Relaxed point defects in MnFeCo2 (P4/mmm)

Each is one defect in a periodic cell, named by the atoms that it adds and removes. Nearby atoms may have rearranged, and its site needn't be the most stable one. Unless it was free, the lattice is the bulk crystal's, which may come from another functional.

V in place of one Mn atom (Co32Fe16Mn15V, net moment 142.1 μB), relaxed in r2SCAN:
64
Lattice="0 8.0458 -5.6765 8.0458 0 -5.6765 0 -8.0458 -5.6765" pbc="T T T"
Co 6.062 0.002 -15.625
Fe 6.037 -2.011 -14.187
Mn 4.027 0.002 -14.19
Fe 6.037 2.015 -14.187
Co 6.039 -4.023 -12.771
Co 4.025 -2.008 -12.771
Co 1.992 0.002 -12.755
Co 6.039 0.002 -12.772
Co 4.025 2.013 -12.771
Co 6.039 4.027 -12.771
Fe 6.02 -6.014 -11.352
Mn 4.027 -4.021 -11.352
Fe 2.034 -2.028 -11.352
Fe 6.039 -2.009 -11.352
V 0.004 0.002 -11.352
Mn 4.028 0.002 -11.352
Fe 2.034 2.032 -11.352
Fe 6.039 2.013 -11.352
Mn 4.027 4.025 -11.352
Fe 6.02 6.018 -11.352
Co 4.029 -6.033 -9.933
Co 2.014 -4.019 -9.933
Co 6.039 -4.023 -9.933
Co 0.004 -1.986 -9.948
Co 4.025 -2.008 -9.933
Co 1.992 0.002 -9.948
Co 6.039 0.002 -9.931
Co 0.004 1.99 -9.948
Co 4.025 2.013 -9.933
Co 2.015 4.023 -9.933
Co 6.039 4.027 -9.933
Co 4.029 6.037 -9.933
Fe 2.017 -6.031 -8.516
Mn 0.004 -4.021 -8.513
Mn 4.027 -4.021 -8.513
Fe 2.017 -2.011 -8.511
Fe 6.037 -2.011 -8.516
Mn 0.004 0.002 -8.493
Mn 4.027 0.002 -8.513
Fe 2.017 2.015 -8.511
Fe 6.037 2.015 -8.516
Mn 0.004 4.025 -8.513
Mn 4.027 4.025 -8.513
Fe 2.017 6.035 -8.516
Co 0.004 -6.056 -7.079
Co 2.015 -4.023 -7.094
Co 0.004 -2.008 -7.096
Co 4.029 -2.008 -7.094
Co 2.015 0.002 -7.096
Co 6.062 0.002 -7.079
Co 0.004 2.013 -7.096
Co 4.029 2.013 -7.094
Co 2.014 4.027 -7.094
Co 0.004 6.06 -7.079
Mn 0.004 -4.019 -5.675
Fe 2.015 -2.009 -5.675
Mn 0.004 0.002 -5.675
Mn 4.026 0.002 -5.675
Fe 2.015 2.013 -5.675
Mn 0.004 4.024 -5.675
Co 0.004 -2.008 -4.254
Co 2.015 0.002 -4.254
Co 0.004 2.013 -4.254
Mn 0.004 0.002 -2.857

V in place of one Fe atom (Co32Fe15Mn16V, net moment 141.2 μB), relaxed in r2SCAN:
64
Lattice="0 8.0458 -5.6765 8.0458 0 -5.6765 0 -8.0458 -5.6765" pbc="T T T"
Co 6.041 0.004 -15.61
Fe 6.038 -2.009 -14.19
Mn 4.028 0.001 -14.193
Fe 6.038 2.014 -14.19
Co 6.041 -4.022 -12.77
Co 4.025 -2.007 -12.77
Co 6.036 0.004 -12.77
Co 6.036 4.024 -12.77
Fe 6.034 -6.032 -11.352
Mn 4.028 -4.02 -11.352
Mn 8.041 -4.012 -11.352
Fe 2.015 -2.013 -11.352
Fe 6.038 -2.009 -11.352
Mn 4.035 -0.006 -11.352
V 2.015 2.014 -11.352
Fe 6.042 2.014 -11.352
Mn 4.035 4.034 -11.352
Fe 6.038 6.037 -11.352
Mn 8.041 8.04 -11.352
Co 4.027 -6.032 -9.932
Co 2.015 -4.021 -9.932
Co 6.041 -4.022 -9.933
Co 0.005 -2.007 -9.933
Co 4.025 -2.007 -9.933
Co 2.015 0.007 -9.934
Co 6.036 0.004 -9.933
Co 0.008 2.014 -9.934
Co 4.022 2.014 -9.934
Co 2.015 4.021 -9.934
Co 6.036 4.024 -9.933
Co 4.025 6.034 -9.933
Mn 0.002 -4.019 -8.516
Mn 4.028 -4.019 -8.516
Fe 2.015 -2.009 -8.513
Fe 6.038 -2.009 -8.513
Mn 0.002 0.001 -8.51
Mn 4.028 0.001 -8.51
Fe 2.015 2.014 -8.49
Fe 6.038 2.014 -8.513
Mn 0.002 4.027 -8.51
Mn 4.028 4.027 -8.51
Fe 2.015 6.037 -8.513
Co 2.015 -8.039 -7.093
Co 0.008 -6.032 -7.093
Co 4.022 -6.032 -7.093
Co 2.015 -4.025 -7.093
Co 0.005 -2.012 -7.094
Co 4.025 -2.012 -7.094
Co 2.015 0.002 -7.095
Co 6.041 0.004 -7.093
Co 0.004 2.014 -7.095
Co 4.027 2.014 -7.095
Co 2.015 4.025 -7.095
Co 0.005 6.039 -7.094
Fe 2.015 -2.005 -5.675
Mn 0.003 0.001 -5.675
Mn 4.028 0.001 -5.675
Fe 2.015 2.014 -5.675
Mn 0.003 4.026 -5.675
Co 0.005 -2.012 -4.257
Co 2.015 0.002 -4.255
Co 0.004 2.014 -4.255
Fe 2.015 2.014 -2.86
Mn 0.002 0.001 -2.84

V in place of one Co atom (Co31Fe16Mn16V, net moment 140.4 μB), relaxed in r2SCAN:
64
Lattice="0 8.0458 -5.6765 8.0458 0 -5.6765 0 -8.0458 -5.6765" pbc="T T T"
Fe 6.038 -2.008 -14.191
Mn 4.026 -0.001 -14.191
Fe 6.005 2.014 -14.168
Co 6.037 -4.02 -12.773
Co 4.027 -2.009 -12.771
Co 2.017 0.002 -12.773
Co 6.037 0.002 -12.769
Co 4.027 2.014 -12.771
Co 6.037 4.026 -12.769
Mn 4.026 -4.018 -11.35
Fe 2.016 -2.008 -11.351
Fe 6.038 -2.01 -11.351
Mn 4.027 -0.001 -11.35
Fe 2.049 2.014 -11.374
Mn 4.027 4.028 -11.35
Fe 6.038 6.037 -11.351
Fe 6.041 2.014 -11.349
Co 4.024 -6.032 -9.932
Co 2.015 -4.02 -9.932
Co 6.032 -4.018 -9.932
Co 0.004 -2.006 -9.933
Co 4.027 -2.009 -9.932
Co 2.021 -0.001 -9.932
Co 6.039 0.001 -9.932
V 0.004 2.014 -9.932
Co 4.03 2.014 -9.932
Co 2.021 4.028 -9.932
Co 6.039 4.026 -9.932
Co 4.027 6.037 -9.932
Mn 0.004 -4.021 -8.516
Mn 4.026 -4.018 -8.515
Fe 2.016 -2.008 -8.514
Fe 6.038 -2.01 -8.514
Mn 0.004 -0.009 -8.498
Mn 4.027 -0.001 -8.515
Fe 2.049 2.014 -8.491
Fe 6.04 2.014 -8.516
Mn 0.004 4.037 -8.498
Mn 4.027 4.028 -8.515
Fe 2.016 6.035 -8.514
Co 2.017 -4.02 -7.096
Co 0.004 -2.009 -7.094
Co 4.027 -2.009 -7.094
Co 2.017 0.002 -7.092
Co 6.037 0.002 -7.096
Co 0.004 2.014 -7.084
Co 4.027 2.014 -7.094
Co 2.017 4.026 -7.092
Co 0.004 6.037 -7.094
Mn 0.004 -4.009 -5.69
Fe 2.016 -2.01 -5.674
Mn 0.004 0.002 -5.673
Mn 4.026 -0.001 -5.674
Fe 2.013 2.014 -5.672
Fe 6.005 2.014 -5.697
Mn 0.004 4.025 -5.673
Co 0.004 -2.012 -4.256
Co 2.015 0.001 -4.256
Co 6.032 -0.001 -4.256
Co 0.004 2.014 -4.256
Mn 0.004 0.002 -2.839
Fe 2.013 2.014 -2.84
Co 0.004 2.014 -1.428
Mn 0.004 -0.009 -0.013
